Relaxed surfaces of MgCd3O4 (Pmn21)

Miller indices refer to the conventional cell with roughly a = 7.1 Å, b = 6.2 Å, c = 5.6 Å. A slab's termination, or an adsorbate's site, needn't be the most stable one. Unless it was free, the lattice is the bulk crystal's, which may come from another functional.

A (010) slab (12 Cd, 4 Mg and 16 O atoms), relaxed in r2SCAN:
32
Lattice="5.5654 0 0 0 7.0578 0 0 0 24.5557" pbc="T T F"
O 3.35 1.889 7.262
O 3.35 5.168 7.262
Cd 5.404 1.783 7.523
Cd 5.404 5.275 7.523
Cd 2.814 0 8.108
Mg 2.779 3.529 8.117
O 0.834 3.529 8.229
O 0.625 0 8.423
O 3.419 3.529 10.023
O 3.637 0 10.228
Mg 0.022 0 10.317
Cd 0.047 3.529 10.322
O 0.62 1.632 11.234
Cd 2.84 1.77 11.186
Cd 2.84 5.287 11.186
O 0.62 5.426 11.234
O 3.402 1.897 13.322
O 3.402 5.16 13.322
Cd 0.057 1.759 13.37
Cd 0.057 5.299 13.37
Cd 2.829 0 14.234
Mg 2.805 3.529 14.238
O 0.854 3.529 14.328
O 0.636 0 14.533
O 3.407 3.529 16.133
O 3.617 0 16.327
Mg 5.562 0 16.439
Cd 0.031 3.529 16.448
Cd 2.621 1.746 17.033
Cd 2.621 5.312 17.033
O 0.567 1.64 17.294
O 0.567 5.418 17.294

A (010) slab with H added as an adsorbate (12 Cd, 1 H, 4 Mg and 16 O atoms, net moment 0.3 μB), relaxed in r2SCAN with the first 20 atoms held:
33
Lattice="5.5654 0 0 0 7.0578 0 0 0 24.5557" pbc="T T F"
O 3.35 1.889 6.012
O 3.35 5.168 6.012
Cd 5.404 1.783 6.273
Cd 5.404 5.275 6.273
Cd 2.814 0 6.858
Mg 2.779 3.529 6.867
O 0.834 3.529 6.979
O 0.625 0 7.173
O 3.419 3.529 8.773
O 3.637 0 8.978
Mg 0.022 0 9.067
Cd 0.047 3.529 9.072
Cd 2.84 1.77 9.936
Cd 2.84 5.287 9.936
O 0.62 1.632 9.984
O 0.62 5.426 9.984
Cd 0.057 1.759 12.12
O 3.402 1.897 12.072
O 3.402 5.16 12.072
Cd 0.057 5.299 12.12
Cd 2.843 0 13.003
Mg 2.81 3.528 12.979
O 0.858 3.537 13.121
O 0.644 7.051 13.335
O 3.404 3.503 14.886
Cd 0.018 3.401 15.129
O 3.61 7.056 15.131
Mg 5.555 0.083 15.174
Cd 2.665 1.752 15.942
Cd 2.819 5.261 15.958
O 0.565 5.43 16.127
O 0.578 1.624 16.178
H 0.324 5.401 17.061

A (010) slab with H added as an adsorbate (12 Cd, 1 H, 4 Mg and 16 O atoms, net moment 0.3 μB), relaxed in r2SCAN with the first 20 atoms held:
33
Lattice="5.5654 0 0 0 7.0578 0 0 0 24.5557" pbc="T T F"
O 3.35 1.889 6.012
O 3.35 5.168 6.012
Cd 5.404 1.783 6.273
Cd 5.404 5.275 6.273
Cd 2.814 0 6.858
Mg 2.779 3.529 6.867
O 0.834 3.529 6.979
O 0.625 0 7.173
O 3.419 3.529 8.773
O 3.637 0 8.978
Mg 0.022 0 9.067
Cd 0.047 3.529 9.072
Cd 2.84 1.77 9.936
Cd 2.84 5.287 9.936
O 0.62 1.632 9.984
O 0.62 5.426 9.984
Cd 0.057 1.759 12.12
O 3.402 1.897 12.072
O 3.402 5.16 12.072
Cd 0.057 5.299 12.12
Cd 2.879 0 13.049
Mg 2.822 3.537 13.002
O 0.863 3.516 13.136
O 0.663 7.045 13.302
H 1.086 1.837 14.624
O 3.423 3.626 14.909
O 3.667 0.073 15.169
Cd 0.014 3.845 15.168
Mg 0.04 7.027 15.176
O 0.843 1.759 15.567
Cd 2.729 5.379 16
Cd 3.035 1.885 16.15
O 0.65 5.551 16.24
